Relaxed surfaces of LuScB2O6 (R-3)

Miller indices refer to the conventional cell with roughly a = 4.9 Å, c = 15.8 Å. A slab's termination, or an adsorbate's site, needn't be the most stable one. Unless it was free, the lattice is the bulk crystal's, which may come from another functional.

A (10-14) slab with H2O added as an adsorbate (B12H2Lu6O37Sc6), relaxed in r2SCAN with the first 36 atoms held:
63
Lattice="4.838 7.6602 0 -4.838 7.6602 0 0 0 22.7008" pbc="T T F"
O 0.928 3.402 6.524
O -0.693 7.148 6.463
O 4.145 7.148 6.463
O 0.928 11.062 6.524
O -1.301 4.117 7.121
O -3.429 8.103 7.135
O 1.409 8.103 7.135
O -1.301 11.777 7.121
B 0.007 0.406 7.153
B 0.082 4.18 7.237
B 0.007 8.066 7.153
B 0.082 11.84 7.237
Lu -2.343 6.111 7.28
Lu 2.495 6.111 7.28
Sc -2.451 9.983 7.332
Sc 2.387 9.983 7.332
O -0.658 1.331 7.98
O -0.658 8.991 7.98
O 0.626 5.115 8.128
O 0.626 12.775 8.128
O -1.706 6.409 9.32
O 3.132 6.409 9.32
O -3.04 10.254 9.276
O 1.798 10.254 9.276
Lu 0 1.549 10.1
O -1.026 3.529 10.117
Sc 0 5.379 10.1
O -3.811 7.23 10.083
O 1.026 7.23 10.083
B -2.445 7.255 10.115
B 2.393 7.255 10.115
Lu 0 9.209 10.1
B -2.393 11.164 10.086
O -1.026 11.189 10.117
B 2.445 11.164 10.086
Sc 0 13.04 10.1
O 1.706 4.348 10.884
O -1.798 8.168 10.92
O 3.043 8.161 10.928
O 1.703 12.01 10.874
O -0.64 5.668 12.066
O -0.633 13.312 12.092
O 0.689 1.794 12.222
O 0.652 9.417 12.222
Lu 2.369 4.628 12.9
B -0.072 6.588 12.943
Sc -2.383 8.417 12.855
Sc 2.443 8.433 12.865
O -1.398 2.632 13.048
Lu -2.525 4.637 13.013
O -1.431 10.296 13.045
B -0.028 10.331 13.046
B -0.087 14.254 12.978
B -0.006 2.676 13.051
O 1.314 6.61 13.078
O -3.542 6.656 13.096
O -0.878 7.397 13.682
O 3.911 7.38 13.685
O 0.683 3.59 13.794
O 0.645 11.245 13.758
H -0.449 4.383 14.678
O -1.294 4.868 14.938
H -1.058 5.801 15.06

A (10-14) slab with H2O added as an adsorbate (B12H2Lu6O37Sc6), relaxed in r2SCAN with the first 36 atoms held:
63
Lattice="4.838 7.6602 0 -4.838 7.6602 0 0 0 22.7008" pbc="T T F"
O 0.928 3.402 6.524
O -0.693 7.148 6.463
O 4.145 7.148 6.463
O 0.928 11.062 6.524
O -1.301 4.117 7.121
O -3.429 8.103 7.135
O 1.409 8.103 7.135
O -1.301 11.777 7.121
B 0.007 0.406 7.153
B 0.082 4.18 7.237
B 0.007 8.066 7.153
B 0.082 11.84 7.237
Lu -2.343 6.111 7.28
Lu 2.495 6.111 7.28
Sc -2.451 9.983 7.332
Sc 2.387 9.983 7.332
O -0.658 1.331 7.98
O -0.658 8.991 7.98
O 0.626 5.115 8.128
O 0.626 12.775 8.128
O -1.706 6.409 9.32
O 3.132 6.409 9.32
O -3.04 10.254 9.276
O 1.798 10.254 9.276
Lu 0 1.549 10.1
O -1.026 3.529 10.117
Sc 0 5.379 10.1
O -3.811 7.23 10.083
O 1.026 7.23 10.083
B -2.445 7.255 10.115
B 2.393 7.255 10.115
Lu 0 9.209 10.1
B -2.393 11.164 10.086
O -1.026 11.189 10.117
B 2.445 11.164 10.086
Sc 0 13.04 10.1
O 1.708 4.358 10.867
O -1.794 8.151 10.936
O 3.041 8.165 10.926
O 1.706 12.01 10.884
O -0.543 5.595 12.095
O -0.694 13.339 12.09
O 0.696 1.838 12.167
O 0.686 9.425 12.234
Lu 2.328 4.599 12.894
Lu -2.454 4.651 12.914
Sc 2.458 8.429 12.854
B -0.064 14.243 12.944
O -1.392 2.638 13.048
B 0.006 2.696 13.021
O -3.519 6.59 12.995
B -0.029 6.551 12.982
Sc -2.377 8.429 12.979
O 1.358 6.631 13.114
O -1.374 10.329 13.082
B 0.026 10.362 13.056
O -0.892 7.31 13.681
O 4.026 7.436 13.703
O 0.735 11.282 13.733
O 0.685 3.572 13.807
H -4.356 8.241 14.666
H 1.109 1.992 14.947
O -3.504 8.707 14.866

A (10-14) slab with H2O added as an adsorbate (B12H2Lu6O37Sc6), relaxed in HSE06+D4 with the first 36 atoms held:
63
Lattice="4.838 7.6602 0 -4.838 7.6602 0 0 0 22.7008" pbc="T T F"
O 0.928 3.402 6.524
O -0.693 7.148 6.463
O 4.145 7.148 6.463
O 0.928 11.062 6.524
O -1.301 4.117 7.121
O -3.429 8.103 7.135
O 1.409 8.103 7.135
O -1.301 11.777 7.121
B 0.007 0.406 7.153
B 0.082 4.18 7.237
B 0.007 8.066 7.153
B 0.082 11.84 7.237
Lu -2.343 6.111 7.28
Lu 2.495 6.111 7.28
Sc -2.451 9.983 7.332
Sc 2.387 9.983 7.332
O -0.658 1.331 7.98
O -0.658 8.991 7.98
O 0.626 5.115 8.128
O 0.626 12.775 8.128
O -1.706 6.409 9.32
O 3.132 6.409 9.32
O -3.04 10.254 9.276
O 1.798 10.254 9.276
Lu 0 1.549 10.1
O -1.026 3.529 10.117
Sc 0 5.379 10.1
O -3.811 7.23 10.083
O 1.026 7.23 10.083
B -2.445 7.255 10.115
B 2.393 7.255 10.115
Lu 0 9.209 10.1
B -2.393 11.164 10.086
O -1.026 11.189 10.117
B 2.445 11.164 10.086
Sc 0 13.04 10.1
O 1.706 4.348 10.875
O -1.802 8.167 10.915
O 3.038 8.16 10.922
O 1.703 12.009 10.866
O -0.637 5.669 12.054
O -0.632 13.313 12.081
O 0.696 1.789 12.221
O 0.659 9.412 12.222
Sc -2.384 8.412 12.84
Sc 2.442 8.428 12.849
Lu 2.372 4.623 12.894
B -0.072 6.588 12.928
O -1.392 2.619 13.038
B -0.004 2.668 13.043
Lu -2.52 4.635 13.006
O -1.426 10.282 13.035
B -0.025 10.323 13.038
B -0.087 14.255 12.96
O 1.311 6.612 13.061
O -3.545 6.659 13.075
O -0.883 7.388 13.665
O 3.911 7.378 13.664
O 0.642 11.24 13.744
O 0.68 3.584 13.781
H -0.443 4.4 14.684
O -1.277 4.898 14.93
H -1.05 5.836 15.01
